Relaxed structures from a DFT study of interstitial N at the Σ5 (310)[001] symmetric tilt grain boundary in CsCl-type RhAl

They can include metastable forms and reference structures, such as a clean host or a free molecule. Learned potentials proposed many of the starting structures, and made any amorphous part.

A slab (Al78NRh78), relaxed in r2SCAN with the first 24 atoms held:
157
Lattice="8.9356 0 0 0 9.419 0 0 0 38.47" pbc="T T F"
Al 1.491 3.22 15.878
Al 4.47 3.22 15.878
Al 7.448 3.22 15.878
Rh 0.002 1.298 16.538
Rh 2.98 1.298 16.538
Rh 5.959 1.298 16.538
Al 1.491 6.065 16.52
Al 4.47 6.065 16.52
Al 7.448 6.065 16.52
Rh 0.002 4.334 17.822
Rh 2.98 4.334 17.822
Rh 5.959 4.334 17.822
Al 1.491 8.882 17.813
Al 4.47 8.882 17.813
Al 7.448 8.882 17.813
Rh 0.002 1.294 19.109
Rh 2.98 1.294 19.109
Rh 5.959 1.294 19.109
Al 1.491 6.041 19.126
Al 4.47 6.041 19.126
Al 7.448 6.041 19.126
Al 1.491 3.213 19.758
Al 4.47 3.213 19.758
Al 7.448 3.213 19.758
N 7.449 1.887 5.93
Al 7.447 3.675 6.383
Al 1.532 3.228 6.538
Al 4.429 3.227 6.538
Rh 6.052 1.361 7.233
Rh 8.845 1.363 7.233
Rh 2.98 1.363 7.337
Al 1.476 8.884 8.118
Al 4.483 8.884 8.117
Rh 0.022 4.234 8.201
Rh 2.981 4.236 8.239
Rh 5.939 4.234 8.202
Al 7.448 8.85 8.209
Al 1.49 2.36 9.118
Al 4.471 2.36 9.118
Al 7.448 2.401 9.1
Rh 0.01 7.101 9.146
Rh 2.98 7.111 9.127
Rh 5.95 7.102 9.146
Al 1.494 5.231 10.006
Al 4.467 5.231 10.007
Al 7.448 5.221 9.998
Rh 0.008 0.498 10.058
Rh 2.98 0.484 10.086
Rh 5.952 0.497 10.059
Al 1.496 7.982 10.949
Al 4.464 7.982 10.949
Rh 0.002 3.31 10.999
Rh 2.981 3.304 11.016
Rh 5.959 3.309 10.999
Al 7.448 7.974 10.955
Al 1.491 1.413 11.944
Al 4.468 1.413 11.944
Al 7.448 1.415 11.934
Rh 0.002 6.094 11.981
Rh 2.98 6.095 11.98
Rh 5.958 6.093 11.981
Rh 0 8.925 12.849
Rh 5.96 8.925 12.849
Al 1.49 4.2 12.876
Al 4.471 4.2 12.876
Al 7.448 4.201 12.874
Rh 2.98 8.924 12.861
Rh 0.001 2.342 13.815
Rh 2.98 2.342 13.822
Rh 5.959 2.342 13.814
Al 1.492 7.049 13.837
Al 4.468 7.049 13.837
Al 7.448 7.048 13.836
Al 7.448 0.437 14.75
Al 1.491 0.436 14.753
Al 4.469 0.436 14.753
Rh 0.002 5.09 14.782
Rh 2.98 5.09 14.782
Rh 5.959 5.09 14.783
Rh 0.001 7.951 15.733
Rh 2.981 7.95 15.738
Rh 5.96 7.951 15.733
Rh 0.001 7.934 19.902
Rh 2.98 7.934 19.902
Rh 5.958 7.934 19.902
Al 1.491 0.421 20.873
Al 4.469 0.421 20.873
Al 7.448 0.421 20.873
Rh 0.001 5.079 20.887
Rh 2.98 5.079 20.886
Rh 5.959 5.079 20.887
Rh 0.002 2.322 21.837
Rh 2.98 2.322 21.837
Rh 5.958 2.322 21.837
Al 1.491 7.028 21.795
Al 4.469 7.028 21.795
Al 7.448 7.028 21.795
Al 1.491 4.175 22.772
Al 4.47 4.175 22.772
Al 7.448 4.175 22.772
Rh 0.002 8.909 22.78
Rh 2.981 8.909 22.781
Rh 5.959 8.909 22.78
Al 1.491 1.39 23.69
Al 4.47 1.39 23.69
Al 7.448 1.39 23.69
Rh 0.002 6.085 23.698
Rh 2.981 6.085 23.698
Rh 5.959 6.085 23.698
Al 1.491 7.977 24.649
Al 4.47 7.977 24.649
Al 7.448 7.977 24.649
Rh 0.002 3.261 24.662
Rh 2.981 3.262 24.662
Rh 5.959 3.261 24.661
Rh 0.002 0.459 25.595
Rh 2.98 0.459 25.595
Rh 5.959 0.459 25.595
Al 1.491 5.152 25.598
Al 4.47 5.152 25.598
Al 7.448 5.152 25.598
Rh 0.002 7.049 26.518
Rh 2.98 7.049 26.518
Rh 5.959 7.049 26.518
Al 1.491 2.33 26.576
Al 4.47 2.33 26.576
Al 7.448 2.33 26.576
Rh 0.002 4.204 27.451
Rh 2.981 4.204 27.451
Rh 5.959 4.204 27.451
Al 1.491 8.969 27.481
Al 4.47 8.969 27.481
Al 7.448 8.969 27.481
Al 1.491 6.104 28.41
Al 4.47 6.104 28.41
Al 7.448 6.104 28.41
Rh 0.003 1.448 28.512
Rh 2.981 1.448 28.512
Rh 5.96 1.448 28.512
Rh 0.002 8.018 29.274
Rh 2.981 8.018 29.274
Rh 5.959 8.018 29.274
Al 1.491 3.328 29.483
Al 4.47 3.328 29.483
Al 7.448 3.328 29.483
Rh 0.001 5.221 30.192
Rh 2.98 5.221 30.192
Rh 5.958 5.221 30.192
Al 1.492 0.412 30.343
Al 4.47 0.412 30.343
Al 7.449 0.412 30.343
Al 1.491 6.961 31.216
Al 4.47 6.961 31.216
Al 7.448 6.961 31.216
Rh 0.002 8.766 31.981
Rh 2.981 8.766 31.981
Rh 5.959 8.766 31.981
